Relaxed structures from a DFT study of C2H2 adsorbed on Si-terminated Mo3Si(110)

They can include metastable forms and reference structures, such as a clean host or a free molecule. Learned potentials proposed many of the starting structures, and made any amorphous part.

A slab (C2H2Mo48Si24), relaxed in rev-vdW-DF2 with the first 32 atoms held:
76
Lattice="11.9807 0 0 -3.9936 11.2955 0 0 0 22.5" pbc="T T F"
Si 5.99 0 6
Si 9.984 1.412 6
Si 1.997 2.824 6
Si 5.99 4.236 6
Si -1.997 5.648 6
Si 1.997 7.06 6
Si 5.99 8.472 6
Si -1.997 9.884 6
Mo 0.499 0.706 6.865
Mo 3.494 0.706 6.865
Mo -0.499 3.53 6.865
Mo 8.486 3.53 6.865
Mo 4.493 6.354 6.865
Mo 7.488 6.354 6.865
Mo 0.499 9.178 6.865
Mo 3.494 9.178 6.865
Mo 7.987 0.706 7.729
Mo 5.99 2.118 7.729
Mo 3.994 3.53 7.729
Mo 1.997 4.942 7.729
Mo 0 6.354 7.729
Mo -1.997 7.766 7.729
Mo 7.987 9.178 7.729
Mo 5.99 10.589 7.729
Mo 1.498 2.118 8.594
Mo 10.483 2.118 8.594
Mo 6.489 4.942 8.594
Mo 9.485 4.942 8.594
Mo 2.496 7.766 8.594
Mo 5.491 7.766 8.594
Mo -1.498 10.589 8.594
Mo 1.498 10.589 8.594
Si 0.008 0.013 9.432
Si 3.99 1.404 9.422
Si 8.004 2.838 9.443
Si -0.017 4.222 9.443
Si 3.998 5.655 9.422
Si 7.979 7.047 9.431
Si -0.001 8.487 9.434
Si 3.994 9.868 9.434
Mo 9.451 0.615 10.319
Mo 6.552 0.796 10.314
Mo 5.433 3.446 10.32
Mo 2.554 3.613 10.319
Mo 1.436 6.264 10.314
Mo -1.464 6.444 10.32
Mo -2.579 9.095 10.338
Mo 6.573 9.26 10.338
Mo 1.997 0.717 11.14
Mo 5.99 6.343 11.14
Mo -0.007 2.108 11.179
Mo 9.984 3.53 11.172
Mo 7.994 4.952 11.179
Mo 3.97 7.744 11.151
Mo 1.997 9.178 11.156
Mo 0.024 10.612 11.151
Mo 4.447 2.06 12.103
Mo 7.538 2.183 12.11
Mo 0.449 4.877 12.11
Mo 3.54 5 12.103
Mo -0.424 7.825 12.076
Mo 4.417 10.53 12.076
Mo 8.431 7.728 12.244
Mo 7.544 10.627 12.245
Si 5.937 8.51 12.629
Si -1.943 9.845 12.628
Si 6.036 0.082 12.688
Si 9.934 1.338 12.708
Si 2.039 2.883 12.69
Si 5.948 4.177 12.69
Si -1.947 5.722 12.708
Si 1.951 6.978 12.688
C 7.265 9.158 13.878
C 8.707 9.197 13.877
H 6.798 9.133 14.874
H -2.805 9.226 14.872

A slab (C2H2Mo48Si24), relaxed in rev-vdW-DF2 with the first 32 atoms held:
76
Lattice="11.9807 0 0 -3.9936 11.2955 0 0 0 22.5" pbc="T T F"
Si 5.99 0 6
Si 9.984 1.412 6
Si 1.997 2.824 6
Si 5.99 4.236 6
Si -1.997 5.648 6
Si 1.997 7.06 6
Si 5.99 8.472 6
Si -1.997 9.884 6
Mo 0.499 0.706 6.865
Mo 3.494 0.706 6.865
Mo -0.499 3.53 6.865
Mo 8.486 3.53 6.865
Mo 4.493 6.354 6.865
Mo 7.488 6.354 6.865
Mo 0.499 9.178 6.865
Mo 3.494 9.178 6.865
Mo 7.987 0.706 7.729
Mo 5.99 2.118 7.729
Mo 3.994 3.53 7.729
Mo 1.997 4.942 7.729
Mo 0 6.354 7.729
Mo -1.997 7.766 7.729
Mo 7.987 9.178 7.729
Mo 5.99 10.589 7.729
Mo 1.498 2.118 8.594
Mo 10.483 2.118 8.594
Mo 6.489 4.942 8.594
Mo 9.485 4.942 8.594
Mo 2.496 7.766 8.594
Mo 5.491 7.766 8.594
Mo -1.498 10.589 8.594
Mo 1.498 10.589 8.594
Si 0.001 0.013 9.426
Si 3.988 1.401 9.438
Si 7.996 2.843 9.444
Si 0.002 4.237 9.423
Si 7.978 7.041 9.444
Si 0.02 8.479 9.44
Si 3.99 9.883 9.425
Si 3.997 5.662 9.452
Mo 9.428 0.625 10.321
Mo 6.553 0.794 10.316
Mo 5.418 3.464 10.318
Mo 2.544 3.611 10.304
Mo -1.429 6.42 10.313
Mo -2.555 9.086 10.313
Mo 6.555 9.262 10.317
Mo 1.455 6.269 10.388
Mo 1.982 0.675 11.137
Mo 4.014 7.794 11.123
Mo 0 2.121 11.161
Mo 9.984 3.538 11.172
Mo 7.982 4.939 11.171
Mo 5.984 6.355 11.178
Mo 2.018 9.222 11.152
Mo 0.003 10.593 11.157
Mo 4.454 2.059 12.101
Mo 7.532 2.202 12.105
Mo 8.448 7.704 12.114
Mo -0.454 7.846 12.072
Mo 4.448 10.535 12.113
Mo 7.534 10.653 12.097
Mo 0.44 4.757 12.16
Mo 3.486 5.022 12.21
Si 2.08 2.806 12.639
Si 6.04 0.087 12.693
Si 9.934 1.35 12.689
Si 5.912 4.188 12.709
Si -1.936 5.724 12.704
Si 1.984 7.198 12.723
Si 6.031 8.538 12.688
Si -2.042 9.813 12.685
C 1.656 4.833 13.921
C 2.521 5.962 14.022
H 1.635 4.155 14.793
H 3.14 6.176 14.901
